Relaxed structures from a DFT study of a Si dangling bond (backed by three Si) near the interface of HfO2/nitrided SiO2 on Si(001)

They can include metastable forms and reference structures, such as a clean host or a free molecule. Learned potentials proposed many of the starting structures, and made any amorphous part.

A periodic cell (H7Hf66N16O244Si248, charge +1), relaxed in HSE06:
581
Lattice="10.8885 10.8885 0 -10.8885 10.8885 0 0.129 1.8907 38.3862" pbc="T T T"
O 0.239 6.12 0.031
O 0.24 17.006 0.029
O 2.229 8.253 0.054
O 2.23 19.14 0.054
Si 1.684 2.236 0.273
Si -3.855 7.471 0.344
Si 7.033 7.471 0.339
Si -1.727 9.769 0.338
Si 9.161 9.768 0.334
Si -4.353 12.138 0.308
Si 6.535 12.138 0.303
Si 1.684 13.124 0.273
Si -0.919 4.993 0.378
Si -6.167 10.555 0.449
Si 4.72 10.556 0.443
Si -0.918 15.88 0.376
Si 3.867 4.434 0.528
Si 3.866 15.323 0.528
Si 1.226 7.173 0.825
Si 1.227 18.061 0.824
Si -8.063 11.459 1.54
Si 2.826 11.458 1.54
Si -5.331 14.025 1.527
Si 5.558 14.025 1.524
Si 0.074 3.275 1.659
Si -2.641 5.964 1.667
Si -5.386 8.693 1.674
Si 5.499 8.692 1.666
Si 0.074 14.163 1.659
Si -2.642 16.852 1.662
Si -0.114 8.758 1.786
Si -2.748 11.31 1.785
Si 8.14 11.31 1.78
Si -0.115 19.646 1.782
Si 2.744 5.873 1.988
Si 2.743 16.761 1.989
Si -4.017 4.541 2.938
Si -9.468 10.112 2.948
Si 1.423 10.113 2.95
Si -4.016 15.432 2.938
Si -1.316 1.876 2.975
Si -6.753 12.776 3.004
Si -1.314 12.765 2.978
Si 4.137 12.776 3.002
Si -1.408 7.342 3.139
Si -6.733 7.355 3.09
Si 4.157 7.356 3.087
Si -1.41 18.23 3.135
Si 1.346 4.512 3.225
Si -4.064 9.957 3.165
Si 6.82 9.957 3.154
Si 1.345 15.4 3.225
Si 0.072 0.546 4.358
Si -2.678 3.224 4.361
Si -5.345 5.94 4.364
Si 5.543 5.942 4.364
Si -8.149 8.726 4.373
Si 2.743 8.727 4.374
Si -5.448 11.391 4.407
Si 0.076 11.435 4.361
Si 5.442 11.389 4.403
Si -2.678 14.115 4.361
Si 2.795 3.185 4.467
Si -0.012 5.965 4.465
Si -2.709 8.657 4.537
Si 8.172 8.659 4.525
Si 2.797 14.073 4.466
Si -0.015 16.854 4.461
Si 4.156 4.607 5.74
Si 1.402 7.343 5.746
Si 9.594 10.062 5.74
Si -4.053 12.759 5.722
Si 6.835 12.754 5.723
Si 4.156 15.493 5.74
Si 1.396 18.23 5.744
Si 1.405 1.847 5.801
Si -1.363 4.58 5.788
Si -4.053 7.273 5.833
Si 6.835 7.279 5.831
Si -6.801 10.05 5.782
Si -1.283 10.063 5.75
Si 4.092 10.052 5.783
Si 1.41 12.737 5.804
Si -1.362 15.471 5.789
Si 0.033 3.232 7.132
Si 2.78 5.969 7.084
Si -5.433 8.673 7.131
Si 0.049 8.689 7.122
Si 5.459 8.678 7.137
Si -2.685 11.408 7.081
Si 8.206 11.405 7.085
Si -5.396 14.122 7.105
Si 0.036 14.123 7.131
Si 5.495 14.119 7.103
Si 2.778 16.857 7.081
Si 0.031 19.576 7.11
Si -2.686 5.931 7.184
Si -8.145 11.382 7.173
Si 2.752 11.385 7.177
Si -2.686 16.827 7.181
Si -1.353 1.864 8.469
Si -4.069 4.574 8.501
Si 1.417 4.617 8.455
Si -6.776 7.301 8.48
Si -1.288 7.314 8.496
Si 4.116 7.305 8.485
Si -9.523 10.015 8.496
Si -4.035 10.048 8.458
Si 1.393 10.018 8.512
Si 6.856 10.051 8.471
Si -6.767 12.78 8.483
Si -1.351 12.753 8.463
Si 4.124 12.787 8.49
Si -4.068 15.475 8.497
Si 1.42 15.505 8.457
Si -1.29 18.2 8.503
Si -2.686 3.242 9.837
Si 2.759 3.269 9.839
Si 2.749 8.629 9.846
Si -2.688 8.665 9.818
Si 8.207 8.667 9.835
Si -5.396 11.417 9.827
Si 0.001 11.388 9.817
Si 5.508 11.439 9.838
Si 10.892 11.395 9.826
Si -2.691 14.135 9.822
Si 2.761 14.163 9.849
Si 2.718 19.517 9.813
Si 5.455 5.934 9.861
Si 0.102 5.968 9.864
Si 5.46 16.821 9.853
Si 0.108 16.857 9.873
Si 1.347 1.914 11.14
Si -6.815 10.01 11.084
Si 4.114 10.034 11.113
Si 1.337 12.799 11.129
Si -1.293 4.592 11.161
Si -4.031 7.278 11.169
Si -1.312 9.993 11.184
Si -4.07 12.836 11.194
Si 6.821 12.845 11.232
Si -1.281 15.464 11.156
Si -4.03 18.168 11.188
Si -1.311 20.888 11.2
Si 4.08 4.63 11.265
Si 1.475 7.279 11.299
Si 4.083 15.527 11.272
Si 1.49 18.161 11.303
Si -5.517 8.592 12.414
Si -8.179 11.394 12.39
Si -2.679 11.433 12.427
Si 2.693 11.392 12.385
Si -2.616 5.94 12.534
Si 5.427 8.622 12.488
Si 8.238 11.449 12.467
Si -2.63 16.789 12.547
Si 0.046 3.278 12.568
Si 0.065 8.634 12.581
Si 0.032 14.135 12.584
Si -5.449 14.184 12.614
Si 5.455 14.227 12.646
Si 0.098 19.544 12.576
Si 2.818 5.95 12.785
Si 2.843 16.851 12.813
Si -4.18 10.086 13.534
Si 6.775 10.151 13.705
Si 1.421 10.054 13.839
Si -6.912 12.761 13.783
Si 3.959 12.773 13.752
Si -1.349 12.697 13.869
Si 9.563 12.748 13.869
Si 1.449 20.951 13.857
Si -1.248 7.265 13.968
Si -4.04 15.53 13.997
Si 6.869 15.616 14.011
Si -1.144 18.099 13.952
Si 1.364 4.583 14.091
Si 4.251 7.351 14.142
Si 1.381 15.442 14.084
Si -6.573 7.339 14.175
Si -3.134 19.109 14.329
Si -3.054 8.5 14.698
Si -5.693 11.176 14.927
Si 5.113 11.211 14.977
Si -2.534 3.377 15.177
Si -7.851 9.014 15.231
Si 2.986 9.015 15.233
Si 0.198 11.518 15.196
Si -10.667 11.559 15.173
Si -2.536 14.209 15.197
Si -4.548 17.527 15.221
Si -4.407 6.726 15.322
Si -8.452 13.743 15.272
Si 2.424 13.707 15.285
Si -0.297 5.612 15.484
Si -0.27 16.427 15.505
O -1.385 4.428 15.579
O -6.727 10.133 15.631
O 4.113 10.13 15.648
O -1.417 15.309 15.561
O -9.59 12.645 15.764
O 1.277 12.618 15.767
H -2.879 9.142 16.005
O -4.922 11.956 16.09
O 5.796 12.072 16.131
O -0.539 10.711 16.406
O -0.545 21.662 16.378
H -7.751 14.236 16.477
H 3.126 14.191 16.493
O 2.236 8.578 16.606
O -3.042 13.633 16.631
O 7.781 13.683 16.586
O 2.277 19.476 16.608
O -3.78 17.737 16.714
O -3.651 6.743 16.859
O -0.102 5.876 17.091
O -0.103 16.717 17.102
Si -3.899 12.398 17.225
Si 6.926 12.459 17.188
O 7.886 11.179 17.354
O -1.843 19.666 17.441
Si 9.29 10.408 17.531
O -2.922 11.157 17.533
Si -1.506 10.386 17.655
O 2.263 6.284 17.805
O -6.447 7.802 17.823
O 4.416 7.831 17.816
O -1.677 8.754 17.794
O 2.255 17.177 17.802
Si 2.789 7.797 17.93
Si -3.048 18.652 17.877
Si 2.812 18.68 17.929
Si -2.946 7.735 17.995
Si 0.861 5.689 18.389
O -4.105 8.759 18.45
O 6.74 8.799 18.428
O -4.835 12.893 18.437
Si 0.865 16.577 18.407
O 6.071 12.905 18.469
O 1.408 4.165 18.753
O -6.68 14.833 18.831
O 4.204 14.828 18.848
O 1.41 15.055 18.776
O 9.898 10.941 18.935
O -0.823 11.036 18.972
Si -5.489 8.227 19.061
Si 5.374 8.237 19.061
O -2.676 17.631 19.103
O -2.628 6.734 19.27
Si -5.258 14.186 19.289
Si 5.628 14.195 19.313
N 2.359 8.345 19.442
N 2.379 19.229 19.442
Si 2.793 4.224 19.622
Si 2.795 15.114 19.645
N -4.005 15.226 19.563
N 6.878 15.233 19.591
O 0.249 6.386 19.726
O 0.242 17.286 19.731
O -8.196 11.074 19.841
O 2.697 11.079 19.848
O -5.174 6.896 19.941
O 5.717 6.892 19.904
O -6.086 9.426 19.945
O 4.786 9.416 19.971
Si -3.856 16.832 19.997
Si -3.875 5.936 20.065
Si -7.685 9.582 20.22
Si 3.185 9.58 20.226
Si 9.532 11.725 20.296
Si -1.309 11.755 20.325
O -2.498 12.798 20.309
O 8.351 12.774 20.307
O 2.789 5.539 20.524
O 2.795 16.437 20.532
O -8.05 13.796 20.651
O 2.836 13.805 20.681
O 0.046 1.665 20.836
O 0.076 12.572 20.905
O -5.425 13.588 20.898
O 5.463 13.587 20.919
O -1.121 4.211 21.086
O -1.094 15.112 21.111
Hf 1.793 7.261 21.189
Hf 1.817 18.166 21.201
O -1.47 10.576 21.402
O 9.435 10.579 21.414
Hf -3.141 14.445 21.423
Hf 7.731 14.424 21.442
Hf -1.151 6.322 21.514
Hf -1.119 17.215 21.548
O -0.124 8.235 21.605
Hf -8.98 11.521 21.581
Hf 1.921 11.518 21.596
N -3.273 16.622 21.599
O -0.104 19.134 21.616
N -3.306 5.707 21.665
Si -6.826 13.655 21.718
Si 4.065 13.659 21.743
Si -0.304 3.001 21.834
N -8.21 9.432 21.854
N 2.661 9.431 21.858
Si -0.285 13.91 21.881
O -2.559 8.215 21.971
O -2.542 19.102 21.963
Si -1.303 9.193 22.18
Si -1.291 20.083 22.186
O 0.643 5.854 22.295
O 0.67 16.761 22.316
O -7.308 12.293 22.47
O 3.588 12.293 22.488
O 1.059 3.284 22.586
O 1.069 14.204 22.64
O -1.562 13.384 22.73
O 9.321 13.368 22.711
O -6.824 14.861 22.794
O 4.076 14.866 22.815
O 2.966 6.73 22.855
O 2.988 17.629 22.864
O 5.465 8.148 23.022
O -5.414 8.164 23.051
Hf -3.782 18.037 23.231
Hf -3.776 7.151 23.258
Hf 2.132 4.918 23.415
O -3.874 14.318 23.37
O 7.012 14.299 23.39
Hf 2.155 15.823 23.441
O -9.526 11.296 23.502
O 1.363 11.307 23.515
O -1.667 6.332 23.65
O -1.669 17.207 23.647
Hf -7.247 8.527 23.678
Hf 3.632 8.516 23.666
O -1.184 9.596 23.749
O -1.186 20.478 23.756
O 1.452 8.362 24.311
O 1.454 19.254 24.317
Hf -2.529 13.193 24.535
Hf 8.366 13.182 24.533
Hf -5.545 15.013 24.538
Hf -7.814 12.156 24.579
Hf 3.077 12.155 24.596
O -5.945 13.001 24.615
O 4.945 13 24.63
Hf 5.355 15.013 24.56
O -4.513 16.775 24.739
O -4.505 5.885 24.766
O -3.779 11.573 24.753
O 7.111 11.565 24.751
O 1.076 5.641 24.977
Hf 0.571 9.988 24.951
O -7.298 10.274 25.03
O 3.584 10.266 25.031
O -8.848 13.9 25.028
O 1.081 16.537 24.993
O -3.397 19.182 25.035
Hf 0.567 20.879 24.953
O 3.602 4.906 25.131
O -3.384 8.296 25.059
O -1.076 11.835 25.08
O 9.819 11.827 25.079
O 2.051 13.9 25.055
O 3.612 15.8 25.149
O -0.981 3.652 25.172
O -0.98 14.545 25.186
Hf -0.955 5.641 25.34
Hf -2.573 10.102 25.35
Hf -0.953 16.532 25.348
Hf 8.31 10.092 25.351
O 3.74 7.633 25.49
O 3.737 18.533 25.507
Hf 0.332 2.288 25.959
Hf 1.944 7.223 26.002
O -9.386 11.502 26.002
O 1.498 11.498 26.013
Hf 0.332 13.175 25.966
Hf 1.942 18.122 26.017
O -0.937 9.473 26.287
O -0.942 20.352 26.286
O -3.179 13.476 26.426
O 7.711 13.47 26.422
Hf -3.976 6.867 26.548
Hf -5.109 12.31 26.47
Hf 5.782 12.304 26.477
Hf -3.993 17.756 26.527
O -2.4 5.748 26.63
O -5.558 14.487 26.605
O 5.332 14.484 26.621
O -2.413 16.644 26.617
O -7.231 12.506 26.685
O 3.659 12.498 26.697
O 1.439 9.063 26.752
Hf -7.666 14.67 26.84
O 1.432 19.962 26.758
Hf 3.221 14.667 26.851
O -0.018 6.69 27.041
O -0.025 17.578 27.05
Hf -7.823 10.399 27.197
Hf 3.063 10.393 27.203
O -5.307 8.193 27.345
O 5.574 8.192 27.341
O -3.193 10.899 27.273
O 7.693 10.897 27.272
O 1.401 3.234 27.58
O 2.613 5.931 27.629
O -5.792 10.642 27.554
O 5.096 10.637 27.558
O -0.657 12.699 27.627
O 10.233 12.699 27.623
O 1.4 14.121 27.592
O 2.611 16.821 27.639
O -5.046 16.658 27.921
O 5.849 16.658 27.934
O -2.795 8.223 27.996
Hf -0.802 8.486 27.993
O -2.801 19.112 27.984
Hf -0.807 19.373 27.995
Hf -2.596 12.721 28.256
Hf 8.295 12.72 28.254
O 6.223 12.848 28.42
O -4.67 12.852 28.414
Hf -4.323 9.559 28.539
Hf 6.565 9.555 28.539
Hf 4.394 7.17 28.637
O 3.085 8.789 28.643
Hf 4.396 18.062 28.637
O 3.087 19.68 28.637
O -8.967 11.226 28.669
O 1.92 11.222 28.674
O -7.004 14.71 28.834
O 3.884 14.709 28.843
Hf -4.953 14.809 28.808
Hf 5.936 14.805 28.813
Hf 0.894 5.731 28.863
Hf 0.893 16.618 28.872
Hf -10.162 12.862 29.192
Hf 0.725 12.86 29.198
O -0.574 10.015 29.266
O -2.966 14.49 29.338
O 7.925 14.489 29.336
O -0.577 20.904 29.265
O 0.55 7.666 29.351
O 0.552 18.557 29.352
O -0.179 4.072 29.532
O -0.182 14.96 29.536
O -5.268 8.308 29.841
O 5.62 8.304 29.84
Hf 1.523 9.591 29.94
Hf 1.524 20.481 29.935
O -1.367 12.585 29.965
O 9.525 12.586 29.962
O 2.073 5.675 30.344
O 4.65 6.045 30.342
O -3.519 10.481 30.282
O 7.371 10.478 30.28
O 4.64 16.94 30.346
O 2.063 16.56 30.357
O -8.896 13.757 30.605
O 1.99 13.757 30.611
Hf -7.467 15.259 30.795
Hf 3.419 15.261 30.801
Hf -1.583 3.673 30.917
O 0.831 11.608 30.94
O -5.382 14.454 30.886
O 5.508 14.458 30.891
Hf -1.585 14.561 30.92
O 0.833 22.498 30.935
O -2.06 5.573 31.159
O -7.89 9.794 31.18
O 2.999 9.796 31.183
Hf -1.172 10.921 31.203
O -2.062 16.462 31.162
Hf -1.17 21.81 31.201
O 0.159 9.269 31.644
O 0.161 20.159 31.643
Hf -5.395 7.463 31.735
Hf 5.494 7.462 31.735
Si -4.188 10.662 31.854
Si 6.703 10.662 31.853
N -5.344 11.944 32.062
N 5.546 11.944 32.062
Si -4.863 13.544 32.152
Si 6.027 13.545 32.155
O -3.186 13.656 32.309
O 7.705 13.658 32.308
O 0.162 4.123 32.356
N -5.171 9.381 32.38
N 5.718 9.381 32.379
Hf -9.709 13.158 32.392
Hf 1.178 13.158 32.396
O 0.159 15.01 32.361
Si -2.406 6.379 32.52
Si -2.406 17.269 32.523
O -3.981 6.483 32.645
O 0.547 6.681 32.632
O -1.77 7.887 32.556
Hf -6.887 10.463 32.649
N -0.799 12.654 32.562
N 10.092 12.655 32.559
O -3.981 17.374 32.648
O 0.547 17.569 32.633
O -1.768 18.777 32.555
Si -0.176 8.136 32.736
Hf 4.003 10.464 32.651
N -2.721 10.982 32.661
N 8.17 10.983 32.658
Si -0.174 19.026 32.735
O -7.812 14.75 32.812
O 3.079 14.751 32.816
O 4.017 6.966 32.907
O 4.019 17.854 32.91
Si -2.313 12.492 33.284
Si 8.578 12.493 33.281
Si 0 5.354 33.391
Si -0.002 16.243 33.394
O -8.304 12.049 33.489
O 2.586 12.05 33.491
O -5.334 14.317 33.498
O 5.557 14.314 33.503
O -1.595 5.569 33.689
O -1.595 16.461 33.692
O 2.949 9.5 34.034
O 2.95 20.388 34.032
Si -6.761 14.765 34.075
Si 4.13 14.764 34.079
O 0.338 8.68 34.163
O 0.34 19.568 34.162
Si 3.977 6.803 34.502
Si 3.979 17.691 34.505
O 0.715 5.039 34.812
Si 1.831 8.635 34.786
O 0.714 15.929 34.815
Si 1.833 19.523 34.787
O -2.599 12.785 34.872
O 8.291 12.786 34.869
O -9.857 13.396 34.877
O 1.031 13.396 34.877
O -6.641 16.146 34.863
O 4.251 16.146 34.867
O 2.484 7.171 35.011
Si -8.4 12.633 35.016
Si 2.489 12.634 35.017
O 2.487 18.061 35.014
O -5.747 7.686 35.242
O 5.139 7.686 35.24
O -7.231 13.704 35.209
O 3.657 13.705 35.214
Si 0.44 3.778 35.785
Si 0.439 14.667 35.786
O -1.145 3.702 36.008
O -1.146 14.59 36.009
O 1.606 9.253 36.249
O 1.606 20.144 36.248
O -8.353 11.656 36.256
O 2.534 11.655 36.256
Si -2.213 13.411 36.332
Si 8.677 13.412 36.329
Si -5.741 8.337 36.716
Si 5.146 8.336 36.714
O -6.64 9.687 36.677
O 4.248 9.686 36.678
Si -8.154 10.189 36.888
Si 2.733 10.188 36.889
O 1.215 3.722 37.183
O -3.499 13.982 37.167
O 7.389 13.983 37.163
O 1.215 14.609 37.184
O -4.299 8.738 37.321
O 6.59 8.737 37.316
O -1.346 12.388 37.27
O 9.543 12.388 37.267
H -6.28 12.09 37.423
H 4.605 12.095 37.416
H -1.301 6.367 37.469
H -1.299 17.253 37.467
O 4.5 7.235 37.684
O 4.499 18.125 37.685
O 2.92 5.265 38.301
O -2.624 10.473 38.29
O 8.264 10.473 38.286
O 2.92 16.153 38.301
